Relaxed structures from a DFT study of these cases:
- As on Ga's site with added H near the interface of Al2O3 on As-terminated In0.5Ga0.5As(001)
- As on Ga's site near the interface of Al2O3 on As-terminated In0.5Ga0.5As(001)

They can include metastable forms and reference structures, such as a clean host or a free molecule. Learned potentials proposed many of the starting structures, and made any amorphous part.

A periodic cell (Al58As56Ga24H5In24O81, net moment 1 μB), relaxed in r2SCAN:
248
Lattice="11.849 0 0 0 11.7451 0 -0.5169 -0.4714 31.2563" pbc="T T T"
As 0.923 0.733 0.214
As 7.946 2.077 0.237
As 4.135 4.718 0.199
As 8.115 7.744 0.249
As 10.645 4.838 0.397
H 5.245 5.74 0.391
As 0.667 6.508 0.493
As 3.463 9.357 0.633
As 9.604 9.701 0.629
In 11.797 2.753 1.552
In 5.786 8.72 1.553
Ga 2.644 11.474 1.601
Ga 8.531 0.009 1.734
In 5.718 2.948 1.678
Ga 2.622 5.723 1.896
Ga 9.001 5.944 1.854
In 11.685 8.613 1.89
As 4.103 1.313 3.005
As 10.084 1.389 3.111
As 7.384 4.421 3.11
As 4.179 7.196 3.186
As 7.261 10.174 3.19
As 1.418 4.112 3.276
As 1.393 10.137 3.304
As 10.129 7.284 3.517
Ga 8.687 2.835 4.577
In 5.668 11.668 4.613
Ga 2.85 2.74 4.666
In 5.711 5.721 4.693
Ga 2.801 8.646 4.686
In 11.59 11.622 4.672
In 11.721 5.629 4.76
Ga 8.636 8.751 4.762
As 1.407 1.331 6.118
As 7.31 1.372 6.074
As 4.144 10.177 6.123
As 4.16 4.213 6.169
As 10.015 4.237 6.158
As 1.431 7.176 6.161
As 7.273 7.234 6.171
As 10.003 10.205 6.193
Ga 2.807 -0.071 7.582
Ga 8.643 -0.07 7.607
In 5.762 2.784 7.647
In 11.657 2.79 7.611
Ga 2.782 5.71 7.612
Ga 8.656 5.749 7.604
In 11.565 8.616 7.579
In 5.698 8.709 7.657
H 2.495 8.985 7.996
As 1.605 9.924 8.915
As 4.154 1.326 9.123
As 10.052 1.325 9.072
As 1.407 4.265 9.08
As 7.335 4.279 9.107
As 4.146 7.152 9.094
As 10.008 7.187 9.115
As 7.327 10.18 9.095
Ga 8.723 2.809 10.531
In 11.663 11.564 10.504
In 5.749 -0.143 10.617
Ga 2.773 2.806 10.552
In 5.711 5.707 10.589
In 11.623 5.696 10.554
Ga 2.817 8.549 10.649
Ga 8.67 8.704 10.582
As 1.382 1.349 11.978
As 7.366 1.396 12.029
As 7.294 7.211 12.027
As 4.193 10.046 12.038
As 10.077 10.152 12.047
As 4.122 4.229 12.079
As 10.075 4.197 12.059
As 1.349 7.137 12.055
Ga 2.784 -0.163 13.324
Ga 8.658 5.701 13.416
Ga 8.761 -0.028 13.488
Ga 2.67 5.642 13.519
In -0.203 8.649 13.532
In -0.165 2.764 13.599
In 5.794 2.828 13.571
In 5.758 8.622 13.636
As 4.135 1.237 14.803
As 1.422 10.24 14.834
As 9.963 7.128 14.891
As 7.421 10.264 14.908
As 4 7.097 14.958
As 7.317 4.409 15.067
As 10.127 1.326 15.153
As 1.381 4.219 15.159
Ga 2.845 8.848 16.289
Ga 8.783 8.77 16.334
In 5.623 -0.215 16.379
Ga 2.779 2.504 16.427
Ga 8.698 2.918 16.471
In 11.525 5.772 16.493
In -0.094 -0.245 16.634
In 5.519 5.706 16.596
As 0.753 7.96 17.518
As 6.58 7.965 17.518
H 8.422 0.315 17.741
As 2.12 0.566 17.8
As 7.318 1.355 17.77
As 4.559 3.496 17.771
As 10.641 9.45 17.946
As 4.663 9.593 17.878
As 9.98 4.504 18.248
H 1.079 7.666 18.969
Al 3.003 3.961 19.441
O 9.61 -0.237 19.741
O 1.402 4.674 19.749
O 6.876 5.899 19.826
Al -0.17 3.756 19.862
Al 6.919 7.85 19.91
O -0.002 1.969 19.965
Al 8.631 5.712 19.972
Al 1.573 1.066 20.088
Al 7.469 1.751 20.195
O 6.942 9.624 20.185
O 4.526 0.37 20.311
O 8.772 7.488 20.4
Al 10.405 1.057 20.5
O 9.137 2.341 20.522
Al 8.335 10.676 20.516
O 3.818 5.174 20.557
Al 5.629 10.834 20.62
Al 4.503 1.986 20.748
O 2.74 2.51 20.657
O 6.106 2.81 20.705
Al 5.473 5.755 20.877
O 7.132 0.175 20.955
Al 2.127 5.853 21.038
O 5.455 7.523 21.086
O 1.144 -0.107 21.291
O 2.634 7.53 21.404
O 11.145 3.876 21.589
O 8.741 4.965 21.603
O 0.384 6.401 21.596
Al 9.851 8.25 21.654
O -0.302 8.904 21.843
O 9.132 9.875 21.878
Al 9.338 3.331 22.017
Al 4.144 8.329 22.007
O 4.736 10.046 22.009
O 10.501 0.746 22.28
O 6.239 5.14 22.406
Al 1.083 7.862 22.388
Al 0.657 10.411 22.374
O 4.417 2.668 22.491
Al 6.182 3.338 22.459
O 1.986 4.773 22.496
O 7.798 2.558 22.644
Al 0.185 5 22.626
Al 2.713 3.204 22.731
Al 7.926 5.908 22.918
O 9.295 7.168 22.985
O 1.938 9.405 23.033
Al 9.74 10.855 23.218
Al 11.414 1.85 23.338
O 1.241 2.428 23.303
Al 4.798 10.984 23.574
O 5.894 0.751 23.743
O 10.103 3.006 23.676
O 4.107 7.724 23.712
O 11.414 10.735 23.821
O 8.475 0.027 24.008
Al 7.476 1.484 24.012
O 3.536 0.52 24.11
O 1.239 7.3 24.086
O 7.097 7.072 24.219
O 6.117 3.156 24.309
O 11.446 5.176 24.313
Al 4.638 1.947 24.428
O 8.314 4.862 24.382
O 6.139 10.011 24.363
O 9.064 9.443 24.527
O 3.226 3.302 24.608
Al 8.817 7.721 24.62
Al 2.588 8.57 24.56
Al 5.401 7.19 24.777
O 3.772 9.973 24.844
Al 9.96 4.302 24.9
O -0.031 1.404 25.017
Al 7.72 10.451 24.957
Al 6.683 4.628 25.106
Al 1.529 2.395 25.204
O 5.123 5.485 25.261
Al 0.826 6.078 25.317
Al -0.127 -0.285 25.401
Al 3.024 -0.294 25.666
O 7.902 1.665 25.805
Al 3.61 4.616 25.801
O 2.487 5.903 25.933
O 1.362 10.74 25.931
O 9.578 6.962 25.953
Al 5.324 9.851 25.985
O 0.984 3.694 26.231
O 2.46 1.305 26.278
O 4.943 1.971 26.255
O 5.334 8.093 26.31
O 2.245 8.437 26.318
O 9.863 3.457 26.446
O 10.318 0.033 26.48
Al 9.532 1.665 26.597
O 7.113 10.258 26.592
Al 6.558 2.325 26.762
O 6.823 4.089 26.751
O 0.306 6.704 26.899
O 4.419 11.113 26.874
Al 10.596 7.542 27.236
O 11.152 9.243 27.258
Al 1.146 9.552 27.338
O 3.517 3.854 27.444
Al 3.505 2.035 27.531
Al 2.154 6.979 27.471
Al 1.108 3.658 27.971
Al 5.214 7.617 28.043
Al 10.628 10.814 27.988
O 3.843 6.524 28.243
Al 9.698 3.705 28.301
Al 6.762 4.843 28.345
Al 7.694 10.015 28.257
O 9.385 1.928 28.368
O 6.902 2.016 28.426
O 6.597 6.579 28.417
O 8.411 8.461 28.363
O 0.469 11.124 28.367
O 1.855 2.13 28.611
Al 4.754 11.215 28.641
O 11.359 4.101 28.68
O 1.689 5.292 28.694
O 1.777 8.44 28.658
O 9.053 11.11 28.719
O 8.47 4.909 28.757
O 10.348 6.754 28.829
O 4.707 9.155 28.777
O 4.456 1.336 28.896
Al 3.624 4.889 28.97
O 6.549 11.168 29.011
Al 8.447 6.856 29.09
Al 8.006 0.803 29.206
O 5.428 4.094 29.212
O 2.977 11.035 29.177
Al 1.554 0.457 29.342
Al -0.08 5.73 29.346
Al 3.062 9.272 29.581
Al 5.672 2.352 29.699
H 9.529 9.419 30.459

A periodic cell (Al58As56Ga24H5In24O81, net moment 1 μB), relaxed in r2SCAN:
248
Lattice="11.849 0 0 0 11.7451 0 -0.5169 -0.4714 31.2563" pbc="T T T"
As 4.016 4.65 0.088
As 0.975 0.668 0.249
As 8.183 7.65 0.273
As 8.452 1.804 0.39
As 10.639 4.712 0.408
H 5.202 5.557 0.371
As 0.641 6.4 0.477
As 3.55 9.346 0.619
As 9.718 9.566 0.634
In 6.013 2.71 1.298
In 5.88 8.668 1.504
In 11.784 2.644 1.589
Ga 2.752 11.459 1.601
Ga 2.616 5.616 1.823
Ga 8.77 11.588 1.795
Ga 9.043 5.827 1.887
In 11.782 8.517 1.876
As 4.254 1.338 2.902
As 7.417 4.249 3.023
As 4.25 7.055 3.067
As 7.36 10.085 3.201
As 10.226 1.255 3.263
As 1.447 4.041 3.283
As 1.487 10.064 3.286
As 10.197 7.212 3.509
In 5.791 -0.045 4.506
Ga 2.865 8.459 4.532
Ga 2.986 2.716 4.604
Ga 8.757 2.759 4.564
In 5.796 5.606 4.595
In -0.073 5.578 4.773
Ga 8.713 8.666 4.767
In 11.725 11.492 4.767
As 4.424 9.867 5.854
As 1.533 1.29 6.13
As 7.377 1.316 6.096
As 7.35 7.112 6.133
As 4.233 4.186 6.154
As 10.067 4.18 6.161
As 1.516 7.137 6.155
As 10.076 10.105 6.232
H 3.398 10.618 6.718
In 11.717 2.75 7.593
In 5.827 2.764 7.625
Ga 2.841 5.662 7.598
Ga 8.738 5.699 7.607
In 11.714 8.598 7.607
Ga 8.719 11.612 7.61
In 5.837 8.569 7.671
Ga 2.577 0.133 7.983
As 10.101 1.303 9.074
As 1.448 4.241 9.078
As 7.37 4.269 9.115
As 4.156 7.149 9.083
As 10.086 7.17 9.103
As 7.369 10.148 9.096
As 4.251 1.363 9.219
As 1.419 10.083 9.152
Ga 8.76 2.796 10.53
In 11.653 -0.148 10.601
Ga 2.803 2.84 10.605
In 5.737 5.716 10.594
In 11.658 5.67 10.561
Ga 2.825 8.593 10.589
Ga 8.73 8.681 10.569
In 5.816 11.555 10.665
As 1.405 1.374 12.015
As 7.407 1.394 12.042
As 1.387 7.15 12.018
As 7.334 7.212 12.023
As 4.207 10.031 12.035
As 10.101 4.186 12.066
As 4.158 4.254 12.107
As 10.087 10.139 12.078
Ga 2.807 -0.166 13.329
Ga 8.682 5.695 13.419
Ga 8.785 -0.026 13.515
Ga 2.688 5.671 13.518
In -0.165 8.634 13.528
In -0.153 2.776 13.633
In 5.823 2.825 13.582
In 5.785 8.617 13.633
As 4.151 1.242 14.803
As 1.433 10.246 14.832
As 9.982 7.133 14.887
As 7.43 10.271 14.913
As 4.018 7.113 14.958
As 7.332 4.419 15.071
As 10.136 1.338 15.178
As 1.395 4.246 15.161
Ga 8.796 8.776 16.334
Ga 2.858 8.861 16.286
In 5.634 -0.202 16.387
Ga 2.788 2.517 16.424
Ga 8.702 2.937 16.494
In 11.529 5.783 16.507
In -0.083 -0.239 16.639
In 5.526 5.716 16.6
As 0.765 7.972 17.516
As 6.588 7.978 17.517
H 8.415 0.338 17.757
As 2.123 0.58 17.798
As 7.309 1.376 17.781
As 4.554 3.52 17.769
As 10.65 9.459 17.948
As 4.666 9.603 17.869
As 9.963 4.532 18.255
H 1.095 7.687 18.968
Al 2.987 3.982 19.436
O 9.595 -0.219 19.739
O 1.383 4.694 19.739
O 6.857 5.925 19.828
Al -0.188 3.776 19.863
Al 6.9 7.877 19.915
O -0.025 1.99 19.952
Al 8.61 5.741 19.988
Al 1.551 1.088 20.083
Al 7.441 1.777 20.21
O 6.923 9.652 20.182
O 4.515 0.389 20.31
O 8.751 7.519 20.405
Al 10.381 1.081 20.499
O 9.11 2.366 20.522
O 3.796 5.201 20.546
Al 8.318 10.702 20.519
O 2.722 2.526 20.625
Al 5.617 10.86 20.638
O 6.076 2.831 20.706
Al 4.474 2.001 20.761
Al 5.45 5.783 20.876
O 7.116 0.198 20.965
Al 2.105 5.881 21.027
O 5.43 7.552 21.079
O 1.112 -0.081 21.285
O 2.611 7.559 21.392
O 11.12 3.896 21.585
O 8.715 4.993 21.618
O 0.36 6.429 21.573
Al 9.822 8.282 21.668
O -0.331 8.931 21.835
O 9.104 9.91 21.889
Al 9.305 3.352 22.021
Al 4.119 8.354 22.006
O 4.713 10.072 22.014
O 10.473 0.779 22.276
O 6.208 5.165 22.403
Al 1.056 7.891 22.372
Al 0.618 10.44 22.374
O 4.384 2.702 22.487
Al 6.15 3.366 22.461
O 1.96 4.809 22.489
Al 0.154 5.034 22.614
O 7.765 2.582 22.652
Al 2.694 3.251 22.758
Al 7.89 5.937 22.936
O 9.268 7.2 22.993
O 1.906 9.433 23.024
Al 9.694 10.895 23.236
Al 11.386 1.886 23.329
O 1.214 2.47 23.294
Al 4.765 11.015 23.579
O 10.07 3.034 23.674
O 4.078 7.742 23.706
O 5.856 0.782 23.751
O 11.376 10.762 23.82
O 8.447 0.091 24.037
O 3.505 0.556 24.112
Al 7.421 1.539 24.054
O 1.21 7.322 24.064
O 7.063 7.123 24.193
O 6.091 3.171 24.307
O 11.4 5.213 24.294
O 8.273 4.888 24.402
O 6.109 10.056 24.369
Al 4.612 1.973 24.458
O 9.019 9.497 24.526
O 3.205 3.34 24.611
Al 8.77 7.773 24.616
Al 2.554 8.594 24.552
Al 5.375 7.205 24.769
O 3.735 10.001 24.836
Al 9.929 4.325 24.899
O -0.053 1.432 24.998
Al 7.681 10.507 24.977
Al 6.66 4.609 25.148
Al 1.487 2.431 25.193
O 5.115 5.499 25.28
Al 0.796 6.097 25.295
Al -0.164 -0.25 25.399
Al 2.985 -0.263 25.66
Al 3.579 4.656 25.805
O 7.812 1.665 25.88
O 2.461 5.948 25.905
O 1.324 10.782 25.934
O 9.509 7.019 25.962
Al 5.286 9.879 25.985
O 0.933 3.748 26.194
O 2.422 1.346 26.258
O 4.913 2.027 26.289
O 5.303 8.119 26.29
O 2.2 8.48 26.308
O 9.817 3.473 26.439
O 10.283 0.075 26.475
Al 9.467 1.686 26.614
O 7.067 10.283 26.605
O 6.806 4.08 26.791
Al 6.508 2.323 26.91
O 0.263 6.747 26.856
O 4.384 11.155 26.858
Al 10.567 7.579 27.217
O 11.114 9.281 27.245
Al 1.106 9.594 27.338
O 3.415 3.898 27.442
Al 3.432 2.08 27.525
Al 2.108 7.02 27.451
Al 1.075 3.709 27.94
Al 5.188 7.652 28.023
Al 10.582 10.845 27.981
O 3.799 6.583 28.206
Al 9.657 3.735 28.303
Al 7.643 10.063 28.275
O 9.312 1.969 28.368
Al 6.728 4.885 28.36
O 6.572 6.621 28.404
O 8.355 8.511 28.411
O 0.421 11.159 28.368
O 6.825 2.104 28.621
O 1.778 2.16 28.589
O 1.627 5.374 28.644
Al 4.71 11.266 28.628
O 11.321 4.142 28.654
O 1.738 8.478 28.652
O 4.685 9.196 28.745
O 9.012 11.144 28.703
O 8.441 4.951 28.764
O 10.324 6.797 28.814
O 4.379 1.377 28.869
Al 3.561 4.97 28.963
O 6.499 11.232 29.015
Al 8.419 6.889 29.084
O 5.335 4.2 29.164
O 2.938 11.056 29.162
Al 1.515 0.483 29.34
Al 7.98 0.832 29.28
Al -0.111 5.768 29.322
Al 3.045 9.294 29.562
Al 5.455 2.48 29.77
H 9.573 9.363 30.458

A periodic cell (Al58As56Ga24H5In24O81, net moment 1 μB), relaxed in r2SCAN:
248
Lattice="11.849 0 0 0 11.7451 0 -0.5169 -0.4714 31.2563" pbc="T T T"
As 4.053 4.77 0.149
As 0.959 0.675 0.239
As 8.152 7.666 0.274
As 8.394 1.848 0.376
As 10.628 4.743 0.409
H 5.249 5.675 0.388
As 0.631 6.432 0.487
As 3.513 9.344 0.616
As 9.674 9.593 0.647
In 5.92 2.757 1.308
In 5.838 8.681 1.513
In 11.78 2.667 1.566
Ga 2.736 11.473 1.599
Ga 8.718 11.629 1.788
Ga 2.623 5.728 1.865
Ga 9.011 5.841 1.882
In 11.746 8.54 1.879
As 4.236 1.326 2.919
As 7.375 4.271 3.019
As 10.195 1.293 3.236
As 1.464 4.063 3.243
As 4.218 7.167 3.171
As 7.299 10.122 3.189
As 1.457 10.089 3.277
As 10.167 7.224 3.511
Ga 2.945 2.703 4.596
Ga 8.722 2.776 4.552
In 5.764 5.631 4.604
In 5.704 11.648 4.576
In 11.757 5.547 4.723
Ga 2.866 8.632 4.651
Ga 8.642 8.686 4.718
In 11.732 11.557 4.729
As 1.541 1.288 6.13
As 7.355 1.316 6.074
As 4.211 4.182 6.145
As 1.512 7.113 6.125
As 7.309 7.147 6.133
As 4.197 10.134 6.128
As 10.048 4.183 6.153
As 10.02 10.163 6.151
In 11.352 8.277 7.295
Ga 2.932 -0.099 7.599
In -0.125 2.734 7.561
In 5.812 2.752 7.617
Ga 2.83 5.646 7.611
Ga 8.673 5.676 7.593
In 5.763 8.646 7.611
Ga 8.677 11.62 7.612
H 0.963 9.333 8.295
As 10.095 1.304 9.044
As 4.238 1.314 9.143
As 1.444 4.213 9.066
As 7.353 4.243 9.111
As 4.173 7.141 9.062
As 7.353 10.134 9.084
As 10.013 7.101 9.154
As 1.674 10.271 9.271
Ga 2.817 2.779 10.548
Ga 8.767 2.789 10.522
In 11.631 -0.135 10.58
In -0.158 5.646 10.56
In 5.733 5.7 10.584
Ga 2.898 8.55 10.626
Ga 8.695 8.693 10.576
In 5.818 11.582 10.629
As 1.415 1.352 11.999
As 7.418 1.386 12.035
As 1.401 7.14 12.018
As 7.33 7.195 12.022
As 4.254 10.033 12.046
As 4.152 4.216 12.073
As 10.112 4.177 12.058
As 10.096 10.125 12.062
Ga 2.82 -0.182 13.323
Ga 8.691 5.684 13.414
Ga 8.796 -0.034 13.506
Ga 2.702 5.64 13.503
In -0.156 8.625 13.523
In -0.139 2.76 13.622
In 5.829 2.819 13.567
In 5.806 8.608 13.646
As 4.161 1.233 14.795
As 1.442 10.234 14.824
As 4.027 7.094 14.943
As 9.992 7.123 14.879
As 7.452 10.263 14.916
As 7.34 4.408 15.062
As 10.147 1.327 15.171
As 1.405 4.23 15.154
Ga 2.869 8.844 16.272
Ga 8.811 8.764 16.335
In 5.644 -0.211 16.381
Ga 2.8 2.504 16.42
Ga 8.71 2.926 16.488
In 11.539 5.77 16.499
In -0.074 -0.251 16.634
In 5.535 5.706 16.593
As 0.778 7.958 17.508
As 6.598 7.967 17.511
H 8.423 0.33 17.76
As 2.133 0.566 17.793
As 7.317 1.369 17.78
As 4.562 3.515 17.763
As 10.665 9.445 17.945
As 4.673 9.59 17.856
As 9.971 4.526 18.252
H 1.111 7.671 18.958
Al 2.996 3.977 19.433
O 9.609 -0.223 19.737
O 1.393 4.69 19.738
O 6.865 5.921 19.827
O -0.017 1.987 19.947
Al -0.178 3.773 19.862
Al 6.908 7.873 19.912
Al 8.619 5.737 19.987
Al 1.558 1.083 20.075
Al 7.448 1.773 20.211
O 6.932 9.649 20.178
O 4.528 0.382 20.31
O 8.76 7.515 20.402
Al 10.391 1.079 20.499
O 9.117 2.362 20.522
O 3.805 5.196 20.544
Al 8.33 10.697 20.515
O 2.732 2.515 20.606
Al 5.632 10.857 20.646
O 6.08 2.823 20.709
Al 4.478 1.993 20.764
Al 5.458 5.779 20.875
O 7.131 0.194 20.968
Al 2.115 5.875 21.026
O 5.439 7.549 21.077
O 1.118 -0.084 21.28
O 2.621 7.554 21.391
O 11.13 3.891 21.586
O 8.724 4.99 21.617
O 0.369 6.424 21.574
Al 9.83 8.277 21.665
O -0.322 8.927 21.831
O 9.113 9.905 21.886
Al 9.313 3.349 22.022
Al 4.128 8.351 22.006
O 4.725 10.068 22.017
O 10.482 0.779 22.277
O 6.215 5.162 22.401
Al 1.066 7.889 22.368
Al 0.627 10.437 22.37
O 4.384 2.7 22.488
Al 6.155 3.362 22.463
O 1.97 4.807 22.492
Al 0.164 5.03 22.616
O 7.772 2.581 22.652
Al 2.703 3.256 22.782
Al 7.897 5.932 22.936
O 9.273 7.196 22.991
O 1.917 9.432 23.019
Al 9.702 10.889 23.234
Al 11.394 1.884 23.332
O 1.222 2.471 23.304
Al 4.772 11.012 23.583
O 5.864 0.781 23.749
O 10.079 3.034 23.676
O 4.086 7.74 23.707
O 11.383 10.756 23.817
O 8.454 0.085 24.034
O 3.513 0.553 24.118
Al 7.431 1.534 24.05
O 1.215 7.326 24.062
O 7.069 7.118 24.195
O 6.095 3.17 24.308
O 11.411 5.21 24.297
O 8.278 4.885 24.402
O 6.117 10.054 24.372
Al 4.62 1.969 24.463
O 9.027 9.491 24.525
O 3.213 3.336 24.622
Al 8.777 7.768 24.615
Al 2.561 8.595 24.55
Al 5.381 7.203 24.772
O 3.743 9.997 24.838
Al 9.935 4.326 24.903
O -0.048 1.423 25
Al 7.691 10.503 24.978
Al 6.664 4.609 25.149
Al 1.491 2.421 25.207
O 5.118 5.498 25.282
Al 0.798 6.11 25.294
Al -0.16 -0.259 25.397
Al 2.994 -0.268 25.666
Al 3.585 4.654 25.817
O 7.824 1.665 25.873
O 2.458 5.938 25.908
O 1.331 10.774 25.929
O 9.519 7.011 25.958
Al 5.296 9.875 25.987
O 0.936 3.729 26.213
O 2.43 1.337 26.27
O 4.92 2.018 26.29
O 5.311 8.116 26.294
O 2.207 8.471 26.305
O 9.823 3.473 26.442
O 10.287 0.069 26.473
Al 9.478 1.684 26.612
O 7.078 10.28 26.606
O 6.805 4.078 26.793
Al 6.517 2.32 26.9
O 0.267 6.746 26.86
O 4.392 11.147 26.862
Al 10.567 7.575 27.222
O 11.117 9.276 27.245
Al 1.111 9.587 27.334
Al 3.442 2.077 27.535
O 3.431 3.895 27.453
Al 2.111 7.013 27.455
Al 1.077 3.702 27.954
Al 5.19 7.647 28.027
Al 10.59 10.842 27.981
O 3.802 6.575 28.206
Al 9.661 3.73 28.307
Al 7.651 10.055 28.276
O 9.326 1.962 28.368
Al 6.726 4.874 28.367
O 6.57 6.61 28.41
O 8.359 8.499 28.404
O 0.43 11.156 28.362
O 6.842 2.092 28.604
O 1.793 2.158 28.602
O 1.741 8.473 28.649
Al 4.718 11.258 28.633
O 11.324 4.136 28.667
O 1.632 5.365 28.657
O 9.021 11.136 28.708
O 8.44 4.943 28.768
O 10.323 6.789 28.817
O 4.687 9.189 28.752
O 4.394 1.369 28.875
Al 3.568 4.967 28.977
O 6.507 11.221 29.018
Al 8.417 6.882 29.09
O 5.342 4.178 29.183
O 2.944 11.053 29.164
Al 1.521 0.478 29.342
Al 7.992 0.826 29.278
Al -0.112 5.763 29.335
Al 3.044 9.29 29.563
Al 5.491 2.453 29.774
H 9.541 9.38 30.472

A periodic cell (Al58As56Ga24H5In24O81, net moment 1 μB), relaxed in r2SCAN:
248
Lattice="11.849 0 0 0 11.7451 0 -0.5169 -0.4714 31.2563" pbc="T T T"
As 0.92 0.754 0.211
As 7.943 2.099 0.225
As 4.137 4.741 0.192
As 8.107 7.754 0.244
As 10.649 4.862 0.379
H 5.251 5.761 0.375
As 0.666 6.542 0.467
As 3.443 9.361 0.622
As 9.588 9.72 0.625
In 11.802 2.783 1.544
In 5.774 8.74 1.528
Ga 2.641 11.485 1.591
Ga 8.513 0.032 1.722
In 5.719 2.965 1.666
Ga 9.004 5.956 1.845
Ga 2.62 5.768 1.871
In 11.677 8.635 1.874
As 4.104 1.327 2.987
As 10.078 1.411 3.088
As 7.383 4.438 3.102
As 4.187 7.215 3.179
As 7.226 10.202 3.169
As 1.416 4.172 3.254
As 1.388 10.15 3.298
As 10.124 7.306 3.504
In 5.648 -0.059 4.625
Ga 2.853 2.788 4.611
Ga 8.686 2.851 4.564
In 11.577 11.645 4.649
In 5.715 5.737 4.692
Ga 2.804 8.659 4.67
Ga 8.602 8.771 4.721
In 11.72 5.668 4.766
As 1.415 1.387 6.038
As 7.313 1.381 6.068
As 10.021 4.251 6.146
As 4.128 10.168 6.14
As 9.979 10.204 6.138
As 4.169 4.214 6.155
As 1.465 7.193 6.176
As 7.277 7.25 6.165
Ga 2.774 -0.032 7.504
In 11.577 8.647 7.516
Ga 8.651 -0.076 7.589
In 5.764 2.784 7.65
In 11.668 2.792 7.585
Ga 2.795 5.688 7.616
Ga 8.672 5.766 7.599
In 5.707 8.713 7.668
As 1.114 10.463 8.771
As 10.013 1.381 9.049
As 4.151 1.295 9.1
As 1.414 4.249 9.078
As 7.334 4.299 9.098
As 4.165 7.128 9.087
As 10.058 7.2 9.094
As 7.345 10.179 9.093
H 1.965 9.429 9.783
Ga 2.788 2.785 10.541
Ga 8.696 2.829 10.526
In 11.565 -0.038 10.573
In 5.722 5.703 10.602
In 11.634 5.679 10.558
Ga 8.698 8.695 10.564
In 5.752 11.582 10.616
Ga 2.911 8.374 10.786
As 1.406 1.354 12.008
As 7.377 1.376 12.028
As 7.322 7.207 12.026
As 10.101 10.134 12.048
As 4.139 4.202 12.079
As 10.082 4.181 12.062
As 1.371 7.031 12.13
As 4.236 10.008 12.067
Ga 2.802 -0.201 13.33
Ga 8.674 5.689 13.42
Ga 8.776 -0.052 13.492
In -0.169 8.624 13.534
In -0.151 2.763 13.623
In 5.809 2.801 13.574
Ga 2.681 5.55 13.579
In 5.801 8.603 13.666
As 4.145 1.213 14.808
As 1.436 10.218 14.844
As 9.981 7.118 14.893
As 7.458 10.247 14.93
As 4.022 7.062 14.959
As 7.327 4.393 15.066
As 10.14 1.308 15.158
As 1.393 4.164 15.226
Ga 2.866 8.816 16.286
In 5.643 -0.234 16.377
Ga 8.812 8.751 16.355
Ga 2.788 2.44 16.463
Ga 8.708 2.903 16.471
In 11.533 5.757 16.503
In 5.535 5.68 16.61
In -0.083 11.479 16.646
As 0.775 7.938 17.522
As 6.595 7.949 17.518
H 8.431 0.307 17.745
As 2.137 0.505 17.829
As 7.325 1.345 17.772
As 4.566 3.464 17.793
As 4.674 9.576 17.87
As 10.668 9.427 17.968
As 9.976 4.499 18.249
H 1.111 7.643 18.971
Al 3.001 3.964 19.441
O 9.617 -0.241 19.738
O 1.401 4.676 19.743
O 6.876 5.9 19.827
Al -0.17 3.754 19.858
Al 6.92 7.853 19.91
O 0.003 1.967 19.959
Al 8.63 5.713 19.97
Al 1.576 1.061 20.096
Al 7.475 1.752 20.196
O 6.944 9.628 20.181
O 4.538 0.378 20.305
O 8.773 7.489 20.398
Al 10.41 1.054 20.497
O 9.144 2.339 20.519
Al 8.34 10.676 20.514
O 3.817 5.181 20.55
Al 5.636 10.842 20.623
Al 4.511 1.999 20.725
O 2.736 2.512 20.661
O 6.118 2.817 20.699
Al 5.472 5.76 20.877
O 7.14 0.177 20.958
Al 2.126 5.859 21.032
O 5.455 7.528 21.085
O 1.143 -0.102 21.305
O 2.633 7.535 21.401
O 11.148 3.875 21.585
O 8.743 4.966 21.599
O 0.384 6.404 21.591
Al 9.853 8.252 21.651
O -0.302 8.906 21.845
O 9.134 9.876 21.877
Al 9.341 3.332 22.013
Al 4.143 8.334 22.003
O 4.735 10.052 22.005
O 10.502 0.745 22.277
O 6.241 5.144 22.404
Al 1.082 7.863 22.388
Al 0.654 10.412 22.38
O 4.423 2.674 22.478
Al 6.185 3.342 22.453
O 1.988 4.775 22.487
O 7.8 2.561 22.64
Al 0.188 5.001 22.621
Al 2.714 3.203 22.711
Al 7.928 5.912 22.913
O 9.295 7.172 22.981
O 1.937 9.405 23.034
Al 9.738 10.857 23.217
Al 11.416 1.852 23.332
O 1.242 2.434 23.294
Al 4.795 10.989 23.57
O 5.893 0.755 23.741
O 10.104 3.007 23.671
O 4.107 7.73 23.708
O 11.412 10.737 23.824
O 8.474 0.031 24.005
Al 7.476 1.489 24.008
O 3.534 0.527 24.103
O 1.24 7.297 24.084
O 7.096 7.075 24.215
O 6.119 3.16 24.304
O 11.445 5.179 24.306
Al 4.637 1.954 24.419
O 8.316 4.865 24.375
O 6.136 10.014 24.358
O 9.06 9.448 24.525
O 3.228 3.308 24.597
Al 8.815 7.726 24.614
Al 2.588 8.572 24.557
Al 5.401 7.197 24.773
O 3.77 9.98 24.841
Al 9.96 4.305 24.893
O -0.027 1.412 25.011
Al 7.716 10.456 24.952
Al 6.683 4.635 25.096
Al 1.532 2.405 25.193
O 5.123 5.491 25.254
Al 0.829 6.071 25.315
Al -0.127 -0.275 25.4
Al 3.022 -0.285 25.66
O 7.902 1.672 25.799
Al 3.611 4.622 25.791
O 2.493 5.912 25.929
O 9.576 6.968 25.946
O 1.361 10.75 25.931
Al 5.32 9.859 25.98
O 4.942 1.979 26.248
O 0.988 3.711 26.217
O 2.459 1.316 26.269
O 5.333 8.101 26.305
O 2.242 8.445 26.313
O 9.863 3.464 26.44
O 10.318 0.043 26.476
Al 9.53 1.673 26.593
O 7.108 10.27 26.588
O 6.823 4.098 26.743
Al 6.557 2.335 26.751
O 0.307 6.705 26.896
O 4.416 11.122 26.869
Al 10.598 7.55 27.224
O 11.15 9.251 27.25
Al 1.144 9.56 27.332
O 3.515 3.862 27.436
Al 3.504 2.043 27.523
Al 2.157 6.987 27.465
Al 1.109 3.669 27.96
Al 5.214 7.627 28.039
Al 10.624 10.821 27.983
O 3.844 6.535 28.238
Al 9.697 3.715 28.295
Al 6.761 4.852 28.337
Al 7.687 10.028 28.253
O 9.384 1.939 28.365
O 6.901 2.025 28.415
O 6.596 6.587 28.411
O 8.4 8.474 28.361
O 0.465 11.131 28.366
O 1.85 2.139 28.6
Al 4.751 11.226 28.636
O 11.359 4.115 28.665
O 8.468 4.919 28.749
O 1.692 5.301 28.685
O 1.774 8.447 28.651
O 9.049 11.122 28.712
O 10.342 6.767 28.816
O 4.704 9.165 28.773
O 4.453 1.346 28.89
Al 3.624 4.898 28.962
O 6.544 11.18 29.009
Al 8.443 6.868 29.081
Al 8.005 0.816 29.199
O 5.427 4.103 29.201
O 2.974 11.045 29.171
Al 1.55 0.467 29.336
Al -0.08 5.747 29.324
Al 3.058 9.281 29.573
Al 5.672 2.362 29.688
H 9.507 9.442 30.455
